Relaxed crystal structures

Pb2OBrCl (Cmme), relaxed in r2SCAN+rVV10:
{"group": "Cmme", "cell": {"a": 6.156, "b": 12.693, "c": 6.531}, "sites": [["Pb", "8m", 0, 0.1044, 0.181], ["O", "4a", 0.25, 0, 0], ["Br", "4g", 0, 0.25, 0.7803], ["Cl", "4b", 0.25, 0, 0.5]]}

AgPbOBr (P4/nmm), relaxed in r2SCAN+rVV10:
{"group": "P4/nmm", "origin": 2, "cell": {"a": 4.017, "c": 10.964}, "sites": [["O", "2a", 0.75, 0.25, 0], ["Pb", "2c", 0.25, 0.25, 0.1061], ["Ag", "2c", 0.25, 0.25, 0.3757], ["Br", "2c", 0.25, 0.25, 0.635]]}

TlBrO3 (R3m), relaxed in r2SCAN+rVV10:
{"group": "R3m", "cell": {"a": 6.083, "c": 7.945}, "sites": [["Tl", "3a", 0, 0, 0], ["Br", "3a", 0, 0, 0.4846], ["O", "9b", 0.1439, -0.1439, 0.397]]}

Tl3OBr (P63/mmc), relaxed in r2SCAN+rVV10:
{"group": "P6_3/mmc", "cell": {"a": 6.972, "c": 6.297}, "sites": [["O", "2a", 0, 0, 0], ["Tl", "6h", 0.1643, 0.3286, 0.25], ["Br", "2d", "1/3", "2/3", 0.75]]}

Tl4OBr2 (I4/mmm), relaxed in r2SCAN+rVV10:
{"group": "I4/mmm", "cell": {"a": 5.249, "c": 16.578}, "sites": [["O", "2a", 0, 0, 0], ["Tl", "4c", 0, 0.5, 0], ["Tl", "4e", 0, 0, 0.1465], ["Br", "4e", 0, 0, 0.3679]]}

Tl3OBr (Pm-3m), relaxed in r2SCAN+rVV10:
{"group": "Pm-3m", "cell": {"a": 5.184}, "sites": [["O", "1a", 0, 0, 0], ["Tl", "3d", 0.5, 0, 0], ["Br", "1b", 0.5, 0.5, 0.5]]}

Tl4OBr2 (C2/m), relaxed in r2SCAN+rVV10:
{"group": "C2/m", "cell": {"a": 12.31, "b": 3.803, "c": 8.697, "beta": 104.15}, "sites": [["O", "2a", 0, 0, 0], ["Tl", "4i", 0.0645, 0, 0.3226], ["Tl", "4i", 0.6412, 0, 0.0298], ["Br", "4i", 0.6397, 0, 0.6676]]}

Tl3(NO3)Br2 (Amm2), relaxed in r2SCAN+rVV10:
{"group": "Amm2", "cell": {"a": 13.143, "b": 5.501, "c": 5.494}, "sites": [["N", "2a", 0, 0, 0.035], ["O", "2a", 0, 0, 0.264], ["O", "4c", 0.0832, 0, 0.9233], ["Tl", "4c", 0.1961, 0, 0.438], ["Br", "4c", 0.3479, 0, -0.0501], ["Tl", "2b", 0.5, 0, 0.4507]]}

Tl2TiOBr4 (P4mm), relaxed in r2SCAN+rVV10:
{"group": "P4mm", "cell": {"a": 7.662, "c": 3.901}, "sites": [["Ti", "1a", 0, 0, 0.065], ["O", "1a", 0, 0, 0.4973], ["Br", "4d", 0.2376, 0.2376, 0.0032], ["Tl", "2c", 0.5, 0, 0.5077]]}

In2TiOBr4 (P4mm), relaxed in r2SCAN:
{"group": "P4mm", "cell": {"a": 7.743, "c": 3.885}, "sites": [["Ti", "1a", 0, 0, 0.065], ["O", "1a", 0, 0, 0.4997], ["Br", "4d", 0.2357, 0.2357, 0.0054], ["In", "2c", 0.5, 0, 0.52]]}

Tl3TiOBr5 (P1), relaxed in r2SCAN+rVV10:
{"group": "P1", "cell": {"a": 8.616, "b": 8.633, "c": 3.893, "alpha": 89.93, "beta": 90.02, "gamma": 88.6}, "sites": [["Ti", "1a", 0, 0, 0.065], ["O", "1a", 0.0028, 0.007, 0.4975], ["Br", "1a", 0.2844, 0.0998, 0.0008], ["Br", "1a", 0.9032, 0.289, 0.0014], ["Br", "1a", 0.722, 0.9113, 0.002], ["Br", "1a", 0.1046, 0.7234, 0.0021], ["Br", "1a", 0.4906, 0.4999, 0.0036], ["Tl", "1a", 0.4218, 0.7917, 0.5027], ["Tl", "1a", 0.1868, 0.4065, 0.5022], ["Tl", "1a", 0.6121, 0.2191, 0.5045]]}

TlNbOBr4 (P4), relaxed in r2SCAN:
{"group": "P4", "cell": {"a": 7.238, "c": 4.004}, "sites": [["Nb", "1a", 0, 0, 0.065], ["O", "1a", 0, 0, 0.503], ["Br", "4d", 0.3056, 0.1734, -0.0064], ["Tl", "1b", 0.5, 0.5, 0.4884]]}

InTaOBr4 (P4), relaxed in r2SCAN:
{"group": "P4", "cell": {"a": 7.252, "c": 3.887}, "sites": [["Ta", "1a", 0, 0, 0.05], ["O", "1a", 0, 0, 0.5217], ["Br", "4d", 0.3055, 0.1732, 0.0134], ["In", "1b", 0.5, 0.5, 0.5075]]}

TlNbOBr4 (P4), relaxed in r2SCAN+rVV10:
{"group": "P4", "cell": {"a": 7.146, "c": 3.96}, "sites": [["Nb", "1a", 0, 0, 0.065], ["O", "1a", 0, 0, 0.5101], ["Br", "4d", 0.3113, 0.1715, 0.9977], ["Tl", "1b", 0.5, 0.5, 0.4942]]}
